Relaxed structures from a DFT study of Sn on C's site in C (Fd-3m)

They can include metastable forms and reference structures, such as a clean host or a free molecule. Learned potentials proposed many of the starting structures, and made any amorphous part.

A periodic cell (C255Sn), relaxed in HSE06:
256
Lattice="-7.0907 7.0907 7.0907 7.0907 -7.0907 7.0907 7.0907 7.0907 -7.0907" pbc="T T T"
C 6.2 6.201 -6.198
C 7.084 5.322 -5.317
C 5.316 7.09 -5.314
C 6.201 4.431 -4.431
C 4.432 6.204 -4.429
C 3.549 3.546 -3.544
C 7.086 3.546 -3.546
C 5.318 5.318 -3.545
C 3.551 7.097 -3.544
C 2.667 2.662 -2.656
C 4.434 4.431 -2.66
C 7.971 4.434 -2.662
C 2.672 6.218 -2.659
C 6.203 6.204 -2.661
C 4.434 7.979 -2.661
C 3.549 1.774 -1.772
C 7.086 1.771 -1.772
C 5.319 3.539 -1.779
C 8.857 3.545 -1.772
C 1.793 3.555 -1.762
C 3.551 5.322 -1.773
C 7.089 5.314 -1.778
C 1.776 7.097 -1.773
C 5.319 7.09 -1.776
C 3.544 8.864 -1.776
C 10.575 1.746 -1.712
C 2.665 0.89 -0.883
C 6.201 0.887 -0.886
C 4.434 2.658 -0.886
C 7.971 2.655 -0.883
C 2.67 4.437 -0.88
C 6.204 4.418 -0.9
C 0.892 6.216 -0.88
C 4.435 6.201 -0.892
C 2.656 7.98 -0.892
C 9.703 0.883 -0.84
C 0.932 2.661 -0.84
C 0 0 0.006
C 3.546 0.006 -0.004
C 7.084 0.001 0.004
C 10.625 -0.01 0.021
C 1.797 1.777 0.025
C 5.318 1.773 0
C 8.839 1.768 0.025
C 3.551 3.544 0.004
C 7.089 3.539 -0.004
C 0.01 3.555 0.021
C 1.777 5.322 0.005
C 5.322 5.293 -0.024
C -0.001 7.097 0.004
C 3.545 7.09 -0.005
C 1.748 8.867 -0.024
C 6.207 6.158 0.84
C 2.612 9.752 0.84
C 2.653 -0.875 0.881
C 6.2 -0.88 0.884
C 9.744 -0.892 0.898
C 0.889 0.89 0.893
C 4.432 0.889 0.887
C 7.963 0.887 0.9
C 11.519 0.883 0.895
C -0.884 2.662 0.895
C 2.672 2.658 0.9
C 6.203 2.656 0.887
C 9.746 2.655 0.893
C 0.892 4.437 0.898
C 4.435 4.425 0.884
C 7.982 4.42 0.881
C -0.887 6.218 0.9
C 2.661 6.206 0.889
C 0.88 7.98 0.884
C 4.432 7.978 0.87
C 0.875 11.528 0.881
C 5.344 7.03 1.712
C 3.484 8.89 1.713
C 3.535 -1.752 1.763
C 7.09 -1.767 1.773
C 10.637 -1.777 1.779
C 1.768 0.006 1.774
C 5.316 0.004 1.772
C 8.859 0.001 1.779
C 0 1.774 1.777
C 3.551 1.774 1.779
C 7.084 1.771 1.779
C 10.635 1.771 1.777
C -1.772 3.546 1.777
C 1.776 3.544 1.779
C 5.319 3.541 1.772
C 8.867 3.539 1.774
C -0.001 5.322 1.779
C 3.545 5.312 1.773
C 7.1 5.297 1.763
C -1.772 7.097 1.779
C 1.767 7.09 1.773
C -0.004 8.864 1.772
C -1.774 10.63 1.779
C 1.751 10.646 1.763
C 9.755 -2.656 2.663
C 2.612 -2.613 2.657
C 6.203 -2.643 2.66
C 0.872 -0.873 2.66
C 4.428 -0.878 2.656
C 7.98 -0.88 2.663
C -0.889 0.889 2.661
C 2.659 0.889 2.66
C 6.201 0.888 2.662
C 9.75 0.887 2.662
C -2.657 2.656 2.661
C 0.886 2.658 2.662
C 4.434 2.657 2.662
C 7.976 2.656 2.66
C -0.888 4.431 2.662
C 2.656 4.425 2.663
C 6.207 4.423 2.656
C -2.657 6.204 2.66
C 0.88 6.201 2.663
C 4.432 6.188 2.66
C -0.889 7.979 2.662
C 2.642 7.978 2.66
C -2.658 9.747 2.662
C 0.877 9.753 2.656
C 3.485 -3.485 3.519
C 5.318 -1.761 3.546
C 1.748 -1.749 3.542
C 8.887 -1.748 3.55
C -0.007 0.006 3.544
C 3.544 0.004 3.544
C 7.091 0.004 3.547
C -1.773 1.772 3.546
C 1.772 1.773 3.546
C 5.318 1.773 3.546
C 8.863 1.773 3.546
C -3.54 3.539 3.544
C -0.007 3.539 3.547
C 3.544 3.541 3.547
C 7.091 3.541 3.544
C -1.773 5.318 3.546
C 1.748 5.293 3.55
C 5.318 5.306 3.546
C -3.542 7.09 3.544
C -0.004 7.09 3.547
C -1.773 8.863 3.546
C 1.761 8.863 3.546
C 7.151 -3.485 3.572
C 3.485 7.03 3.572
C 4.432 -2.643 4.431
C 8.023 -2.613 4.435
C 2.656 -0.88 4.428
C 6.207 -0.878 4.435
C 0.886 0.887 4.429
C 4.434 0.888 4.429
C 7.976 0.889 4.431
C -0.889 2.656 4.43
C 2.659 2.656 4.431
C 6.201 2.657 4.429
C 9.75 2.658 4.429
C -2.659 4.431 4.429
C 0.872 4.418 4.432
C 4.428 4.423 4.435
C 7.98 4.425 4.428
C -4.426 6.201 4.428
C -0.889 6.204 4.431
C 2.612 6.158 4.435
C 6.203 6.188 4.431
C -2.658 7.979 4.429
C 0.877 7.974 4.435
C -0.889 9.747 4.429
C 2.642 9.749 4.431
C 6.401 -4.234 4.629
C 4.234 7.779 4.629
C 3.545 -1.767 5.318
C 7.1 -1.752 5.328
C 1.776 0.001 5.312
C 5.319 0.004 5.319
C 0 1.771 5.314
C 3.551 1.771 5.312
C 7.084 1.774 5.312
C -1.774 3.546 5.314
C 1.768 3.539 5.317
C 5.316 3.541 5.319
C 8.859 3.544 5.312
C -3.545 5.322 5.312
C -0.006 5.314 5.317
C 3.535 5.297 5.328
C 7.09 5.312 5.318
C -5.313 7.09 5.318
C -1.774 7.097 5.312
C 1.751 7.08 5.328
C 7.151 -5.292 5.379
C 5.344 -3.485 5.379
C 5.291 7.03 5.379
C 6.203 -6.204 6.221
C 4.432 -4.433 6.221
C 2.661 -2.661 6.202
C 0.892 -0.892 6.193
C 4.435 -0.88 6.208
C -0.884 0.883 6.196
C 2.672 0.887 6.191
C 6.203 0.889 6.204
C -2.663 2.662 6.196
C 0.889 2.655 6.199
C 4.432 2.656 6.204
C 7.963 2.658 6.191
C -4.438 4.437 6.193
C -0.89 4.434 6.199
C 2.653 4.42 6.21
C 6.2 4.425 6.208
C -2.659 6.218 6.191
C 0.874 6.198 6.21
C 6.207 -2.613 6.251
C 4.429 6.158 6.251
C 5.318 -5.318 7.103
C 3.545 -3.545 7.096
C 1.777 -1.777 7.087
C 5.322 -1.748 7.115
C 0.01 -0.01 7.07
C 3.551 0.001 7.087
C -1.773 1.772 7.079
C 1.797 1.768 7.067
C 5.318 1.773 7.091
C 0 3.545 7.085
C 3.546 3.539 7.095
C 7.084 3.544 7.087
C -3.556 3.555 7.07
C -5.323 5.322 7.087
C -1.777 5.342 7.067
C 1.768 5.314 7.095
C 5.314 5.293 7.115
C 0.932 0.884 7.931
C -2.662 4.478 7.931
C 4.435 -2.656 7.983
C 2.67 -0.892 7.972
C 4.434 0.887 7.978
C -0.888 2.658 7.961
C 2.665 2.655 7.974
C 6.201 2.658 7.978
C 0.884 4.429 7.98
C 4.432 4.418 7.991
C 0.06 1.746 8.803
C -1.8 3.606 8.803
C 3.551 -1.777 8.865
C 1.793 -0.01 8.853
C 3.549 1.771 8.863
C 1.778 3.545 8.864
C -0.689 0.689 9.552
C -2.857 2.856 9.553
C 0.932 -0.933 9.747
C 2.667 0.883 9.747
C 2.672 -2.673 9.75
C 0.902 2.658 9.751
C 1.797 -1.797 10.632
C 0.06 -0.061 10.61
Sn -1.773 1.772 10.636
C 1.784 1.773 10.636
C 0.902 0.887 11.522
C 0.884 -0.884 13.293

A periodic cell (C255Sn), relaxed in DD-r2SCAN (17.3% exact exchange):
256
Lattice="-7.0916 7.0916 7.0916 7.0916 -7.0916 7.0916 7.0916 7.0916 -7.0916" pbc="T T T"
C 6.201 6.202 -6.199
C 7.084 5.323 -5.317
C 5.316 7.091 -5.314
C 6.201 4.432 -4.431
C 4.432 6.205 -4.429
C 3.549 3.546 -3.544
C 7.086 3.546 -3.547
C 5.318 5.319 -3.545
C 3.551 7.098 -3.544
C 2.667 2.663 -2.656
C 4.434 4.432 -2.66
C 7.971 4.435 -2.663
C 2.672 6.218 -2.659
C 6.203 6.205 -2.662
C 4.434 7.98 -2.661
C 3.549 1.774 -1.772
C 7.086 1.772 -1.772
C 5.319 3.54 -1.779
C 8.858 3.546 -1.773
C 1.793 3.556 -1.762
C 3.551 5.323 -1.773
C 7.09 5.315 -1.779
C 1.776 7.098 -1.773
C 5.319 7.091 -1.777
C 3.544 8.866 -1.777
C 10.576 1.745 -1.713
C 2.664 0.89 -0.883
C 6.202 0.887 -0.886
C 4.434 2.658 -0.886
C 7.971 2.656 -0.883
C 2.67 4.438 -0.88
C 6.204 4.419 -0.899
C 0.891 6.217 -0.88
C 4.435 6.202 -0.892
C 2.655 7.982 -0.892
C 9.704 0.884 -0.84
C 0.932 2.662 -0.84
C -0.001 0 0.006
C 3.546 0.006 -0.004
C 7.084 0.001 0.004
C 10.626 -0.01 0.022
C 1.796 1.777 0.024
C 5.318 1.773 0
C 8.839 1.768 0.025
C 3.551 3.545 0.004
C 7.09 3.54 -0.004
C 0.009 3.556 0.022
C 1.776 5.323 0.005
C 5.322 5.294 -0.024
C -0.002 7.098 0.004
C 3.545 7.092 -0.005
C 1.748 8.869 -0.024
C 6.207 6.159 0.841
C 2.612 9.753 0.841
C 2.653 -0.875 0.881
C 6.201 -0.88 0.884
C 9.744 -0.892 0.898
C 0.888 0.89 0.893
C 4.432 0.889 0.887
C 7.964 0.887 0.9
C 11.519 0.883 0.896
C -0.884 2.663 0.896
C 2.672 2.659 0.9
C 6.203 2.657 0.887
C 9.747 2.656 0.893
C 0.891 4.438 0.898
C 4.435 4.426 0.884
C 7.983 4.421 0.881
C -0.888 6.218 0.9
C 2.661 6.207 0.889
C 0.879 7.982 0.884
C 4.432 7.979 0.87
C 0.874 11.529 0.881
C 5.345 7.032 1.713
C 3.485 8.892 1.713
C 3.534 -1.752 1.763
C 7.091 -1.768 1.773
C 10.637 -1.777 1.779
C 1.768 0.006 1.774
C 5.316 0.004 1.773
C 8.86 0.001 1.779
C -0.001 1.774 1.777
C 3.551 1.774 1.779
C 7.084 1.771 1.779
C 10.636 1.772 1.777
C -1.773 3.546 1.777
C 1.776 3.545 1.779
C 5.319 3.542 1.773
C 8.867 3.54 1.774
C -0.002 5.323 1.779
C 3.545 5.313 1.773
C 7.101 5.297 1.763
C -1.773 7.098 1.779
C 1.766 7.092 1.773
C -0.005 8.866 1.773
C -1.775 10.631 1.779
C 1.751 10.648 1.763
C 9.756 -2.656 2.663
C 2.612 -2.613 2.657
C 6.203 -2.642 2.661
C 0.872 -0.873 2.66
C 4.428 -0.878 2.656
C 7.98 -0.88 2.663
C -0.89 0.889 2.662
C 2.659 0.889 2.661
C 6.202 0.888 2.662
C 9.75 0.887 2.662
C -2.658 2.657 2.662
C 0.885 2.658 2.662
C 4.434 2.657 2.662
C 7.977 2.657 2.661
C -0.888 4.432 2.662
C 2.655 4.426 2.663
C 6.207 4.423 2.656
C -2.658 6.205 2.661
C 0.879 6.202 2.663
C 4.432 6.188 2.661
C -0.89 7.98 2.662
C 2.641 7.979 2.661
C -2.658 9.748 2.662
C 0.876 9.754 2.656
C 3.485 -3.486 3.519
C 5.318 -1.761 3.546
C 1.748 -1.749 3.542
C -0.007 0.006 3.545
C 3.544 0.004 3.545
C 7.091 0.004 3.547
C -1.774 1.773 3.546
C 1.772 1.773 3.546
C 5.318 1.773 3.546
C 8.863 1.773 3.546
C -3.541 3.54 3.545
C -0.007 3.54 3.548
C 3.544 3.542 3.547
C 7.091 3.542 3.545
C -1.774 5.319 3.546
C 5.318 5.307 3.546
C -3.543 7.091 3.545
C -0.005 7.091 3.547
C -1.774 8.864 3.546
C 1.76 8.864 3.546
C 7.151 -3.486 3.574
C 8.888 -1.749 3.551
C 1.748 5.294 3.551
C 3.485 7.032 3.574
C 4.432 -2.642 4.432
C 8.023 -2.613 4.435
C 2.655 -0.88 4.429
C 6.207 -0.877 4.436
C 0.885 0.887 4.43
C 4.434 0.888 4.43
C 7.977 0.889 4.432
C -0.89 2.657 4.431
C 2.659 2.657 4.432
C 6.202 2.657 4.43
C 9.75 2.658 4.43
C -2.66 4.432 4.43
C 0.872 4.419 4.432
C 4.428 4.423 4.436
C 7.98 4.426 4.429
C -4.427 6.202 4.429
C -0.89 6.205 4.432
C 2.612 6.159 4.435
C 6.203 6.188 4.432
C -2.658 7.98 4.43
C 0.876 7.975 4.436
C -0.89 9.748 4.43
C 2.641 9.75 4.432
C 6.4 -4.236 4.629
C 4.235 7.782 4.629
C 3.545 -1.768 5.319
C 7.101 -1.752 5.329
C 1.776 0.001 5.313
C 5.319 0.004 5.32
C -0.001 1.772 5.315
C 3.551 1.771 5.313
C 7.084 1.774 5.313
C -1.775 3.546 5.315
C 1.768 3.54 5.318
C 5.316 3.542 5.32
C 8.86 3.545 5.313
C -3.546 5.323 5.313
C -0.007 5.315 5.318
C 3.534 5.297 5.329
C 7.09 5.313 5.319
C -5.314 7.092 5.319
C -1.775 7.098 5.313
C 1.751 7.081 5.329
C 7.15 -5.291 5.379
C 5.345 -3.486 5.379
C 5.29 7.032 5.379
C 6.203 -6.204 6.223
C 4.432 -4.433 6.223
C 2.661 -2.662 6.203
C 0.891 -0.892 6.194
C 4.435 -0.88 6.209
C -0.884 0.883 6.197
C 2.672 0.887 6.192
C 6.203 0.889 6.205
C -2.664 2.663 6.197
C 0.888 2.656 6.199
C 4.432 2.657 6.205
C 7.964 2.659 6.192
C -4.439 4.438 6.194
C -0.891 4.435 6.199
C 2.653 4.421 6.211
C 6.201 4.426 6.209
C -2.66 6.218 6.192
C 0.874 6.199 6.211
C 6.206 -2.613 6.252
C 4.429 6.159 6.252
C 5.318 -5.319 7.104
C 3.545 -3.546 7.097
C 1.776 -1.777 7.088
C 5.322 -1.749 7.116
C 0.009 -0.01 7.071
C 3.551 0.001 7.088
C -1.774 1.773 7.08
C 1.796 1.768 7.068
C 5.318 1.773 7.092
C -0.001 3.546 7.087
C 3.546 3.54 7.096
C 7.084 3.545 7.088
C -3.557 3.556 7.071
C -5.324 5.323 7.088
C -1.778 5.343 7.068
C 1.767 5.314 7.096
C 5.313 5.295 7.116
C 0.932 0.884 7.932
C -2.663 4.478 7.932
C 4.435 -2.656 7.985
C 2.67 -0.892 7.973
C 4.434 0.887 7.979
C -0.889 2.658 7.961
C 2.665 2.656 7.975
C 6.201 2.658 7.979
C 0.883 4.43 7.981
C 4.432 4.419 7.992
C 0.059 1.745 8.805
C -1.802 3.606 8.805
C 3.551 -1.777 8.866
C 1.793 -0.01 8.855
C 3.549 1.772 8.864
C 1.777 3.546 8.865
C -0.692 0.69 9.556
C -2.856 2.855 9.555
C 0.932 -0.933 9.749
C 2.667 0.883 9.748
C 2.672 -2.673 9.752
C 0.902 2.658 9.752
C 1.796 -1.797 10.633
C 0.059 -0.06 10.61
Sn -1.774 1.773 10.638
C 1.784 1.773 10.638
C 0.902 0.887 11.523
C 0.883 -0.884 13.295

A periodic cell (C255Sn), relaxed in r2SCAN:
256
Lattice="-7.1201 7.1201 7.1201 7.1201 -7.1201 7.1201 7.1201 7.1201 -7.1201" pbc="T T T"
C 6.225 6.227 -6.223
C 7.113 5.344 -5.339
C 5.338 7.119 -5.335
C 6.226 4.45 -4.449
C 4.45 6.23 -4.447
C 3.563 3.56 -3.558
C 7.115 3.56 -3.561
C 5.339 5.34 -3.56
C 3.565 7.126 -3.558
C 2.678 2.673 -2.666
C 4.452 4.45 -2.67
C 8.003 4.453 -2.673
C 2.682 6.243 -2.67
C 6.228 6.23 -2.672
C 4.451 8.012 -2.672
C 3.563 1.781 -1.779
C 7.115 1.779 -1.779
C 1.801 3.57 -1.769
C 5.341 3.554 -1.786
C 8.894 3.56 -1.78
C 3.565 5.344 -1.78
C 7.118 5.336 -1.786
C 1.783 7.126 -1.78
C 5.34 7.119 -1.784
C 3.558 8.901 -1.784
C 10.619 1.751 -1.72
C 2.675 0.893 -0.887
C 6.226 0.891 -0.89
C 4.452 2.669 -0.89
C 8.003 2.666 -0.887
C 6.228 4.437 -0.903
C 2.681 4.456 -0.884
C 0.895 6.242 -0.884
C 4.453 6.227 -0.896
C 2.666 8.014 -0.896
C 9.743 0.888 -0.843
C 0.935 2.672 -0.843
C -0.001 0 0.006
C 3.56 0.006 -0.004
C 7.113 0.001 0.004
C 10.668 -0.011 0.022
C 1.803 1.785 0.025
C 5.339 1.78 0
C 8.875 1.775 0.025
C 0.009 3.57 0.022
C 3.565 3.559 0.004
C 7.118 3.554 -0.004
C 1.783 5.345 0.005
C 5.344 5.316 -0.024
C -0.002 7.126 0.004
C 3.559 7.12 -0.005
C 1.755 8.905 -0.024
C 6.231 6.184 0.844
C 2.623 9.792 0.844
C 2.663 -0.879 0.885
C 6.225 -0.884 0.887
C 9.783 -0.896 0.902
C 0.892 0.893 0.897
C 4.45 0.893 0.891
C 7.996 0.89 0.904
C 11.566 0.887 0.9
C -0.888 2.673 0.9
C 2.682 2.669 0.904
C 6.228 2.667 0.891
C 9.786 2.666 0.897
C 4.453 4.444 0.887
C 8.015 4.438 0.885
C 0.895 4.456 0.902
C -0.892 6.243 0.904
C 2.671 6.232 0.893
C 0.883 8.014 0.887
C 4.45 8.011 0.873
C 0.877 11.576 0.885
C 5.368 7.06 1.72
C 3.499 8.929 1.72
C 3.548 -1.758 1.77
C 7.119 -1.775 1.781
C 10.68 -1.784 1.787
C 1.775 0.006 1.781
C 5.338 0.004 1.78
C 8.895 0.001 1.787
C -0.001 1.781 1.785
C 3.565 1.781 1.787
C 7.113 1.778 1.787
C 10.678 1.779 1.785
C -1.78 3.56 1.785
C 1.783 3.559 1.787
C 5.34 3.556 1.78
C 8.903 3.554 1.781
C -0.002 5.344 1.787
C 3.559 5.335 1.781
C 7.13 5.318 1.77
C -1.78 7.126 1.786
C 1.774 7.12 1.781
C -0.005 8.901 1.78
C -1.783 10.674 1.787
C 1.757 10.691 1.77
C 6.228 -2.653 2.672
C 9.795 -2.667 2.674
C 2.623 -2.624 2.668
C 0.876 -0.877 2.671
C 4.446 -0.881 2.667
C 8.012 -0.884 2.674
C -0.894 0.892 2.673
C 2.669 0.893 2.671
C 6.227 0.892 2.673
C 9.789 0.891 2.673
C -2.669 2.667 2.673
C 0.889 2.669 2.673
C 4.451 2.668 2.673
C 8.009 2.667 2.671
C -0.892 4.45 2.673
C 2.666 4.444 2.674
C 6.232 4.441 2.667
C -2.668 6.23 2.671
C 0.883 6.227 2.674
C 4.45 6.212 2.672
C -0.893 8.012 2.673
C 2.651 8.011 2.672
C -2.669 9.788 2.673
C 0.88 9.793 2.667
C 3.499 -3.5 3.532
C 7.179 -3.5 3.589
C 1.755 -1.756 3.556
C 5.339 -1.768 3.56
C 8.923 -1.756 3.565
C -0.007 0.006 3.559
C 3.558 0.004 3.559
C 7.12 0.004 3.562
C -1.781 1.78 3.56
C 1.779 1.78 3.56
C 5.339 1.78 3.56
C 8.899 1.78 3.56
C -3.555 3.554 3.559
C -0.007 3.554 3.562
C 3.558 3.556 3.562
C 7.12 3.556 3.559
C -1.781 5.34 3.56
C 1.755 5.316 3.565
C 5.339 5.328 3.56
C -3.557 7.119 3.559
C -0.005 7.119 3.562
C 3.499 7.06 3.589
C -1.781 8.9 3.56
C 1.767 8.9 3.56
C 4.45 -2.653 4.449
C 2.666 -0.884 4.447
C 0.889 0.891 4.448
C 4.451 0.892 4.448
C 8.009 0.893 4.45
C -0.894 2.667 4.448
C 2.669 2.667 4.45
C 6.227 2.668 4.448
C 9.789 2.669 4.448
C -2.67 4.45 4.448
C 0.876 4.437 4.45
C 8.012 4.444 4.447
C -4.445 6.227 4.447
C -0.894 6.23 4.45
C 6.228 6.212 4.449
C -2.669 8.012 4.448
C -0.893 9.788 4.448
C 2.651 9.789 4.449
C 8.055 -2.624 4.453
C 6.232 -0.881 4.454
C 4.446 4.441 4.454
C 2.622 6.183 4.453
C 0.88 8.007 4.454
C 6.426 -4.253 4.647
C 4.252 7.813 4.647
C 3.559 -1.775 5.34
C 1.783 0.001 5.334
C 5.34 0.004 5.341
C -0.001 1.779 5.336
C 3.565 1.778 5.334
C 7.113 1.781 5.334
C -1.782 3.56 5.336
C 1.775 3.554 5.34
C 5.338 3.556 5.341
C 8.895 3.559 5.334
C -3.56 5.344 5.334
C -0.007 5.336 5.34
C 7.119 5.335 5.34
C -5.336 7.12 5.34
C -1.783 7.126 5.334
C 7.179 -5.312 5.4
C 5.367 -3.5 5.4
C 7.13 -1.758 5.351
C 3.548 5.318 5.351
C 1.757 7.109 5.351
C 5.311 7.06 5.401
C 6.228 -6.229 6.248
C 4.45 -4.451 6.248
C 2.671 -2.673 6.228
C 0.895 -0.896 6.219
C 4.453 -0.884 6.233
C -0.888 0.887 6.221
C 2.682 0.89 6.217
C 6.228 0.893 6.23
C -2.674 2.673 6.221
C 0.892 2.666 6.224
C 4.45 2.667 6.23
C 7.996 2.669 6.217
C 2.663 4.438 6.236
C 6.225 4.444 6.233
C -4.457 4.456 6.219
C -0.895 4.453 6.224
C -2.671 6.243 6.217
C 0.877 6.224 6.236
C 6.231 -2.624 6.277
C 4.447 6.183 6.277
C 5.339 -5.34 7.133
C 3.559 -3.56 7.126
C 1.783 -1.785 7.116
C 5.344 -1.756 7.145
C 0.009 -0.011 7.099
C 3.565 0.001 7.116
C -1.781 1.78 7.108
C 1.803 1.775 7.096
C 5.339 1.78 7.12
C -3.572 3.57 7.099
C -0.001 3.56 7.115
C 3.56 3.554 7.125
C 7.113 3.559 7.116
C -5.346 5.345 7.116
C 1.774 5.335 7.125
C 5.334 5.316 7.145
C -1.786 5.364 7.096
C 4.453 -2.667 8.017
C 2.681 -0.896 8.005
C 0.935 0.888 7.964
C 4.452 0.891 8.011
C -0.892 2.669 7.993
C 2.675 2.666 8.007
C 6.226 2.669 8.011
C 0.886 4.448 8.013
C 4.45 4.437 8.024
C -2.673 4.496 7.964
C 0.059 1.751 8.84
C -1.81 3.62 8.84
C 3.565 -1.784 8.901
C 1.801 -0.011 8.89
C 3.563 1.779 8.9
C 1.784 3.56 8.901
C -0.694 0.693 9.594
C -2.868 2.867 9.594
C 2.682 -2.683 9.791
C 0.935 -0.937 9.788
C 2.678 0.887 9.787
C 0.907 2.669 9.792
C 1.803 -1.804 10.676
C 0.059 -0.06 10.652
Sn -1.781 1.78 10.681
C 1.791 1.78 10.68
C 0.907 0.891 11.569
C 0.886 -0.888 13.348
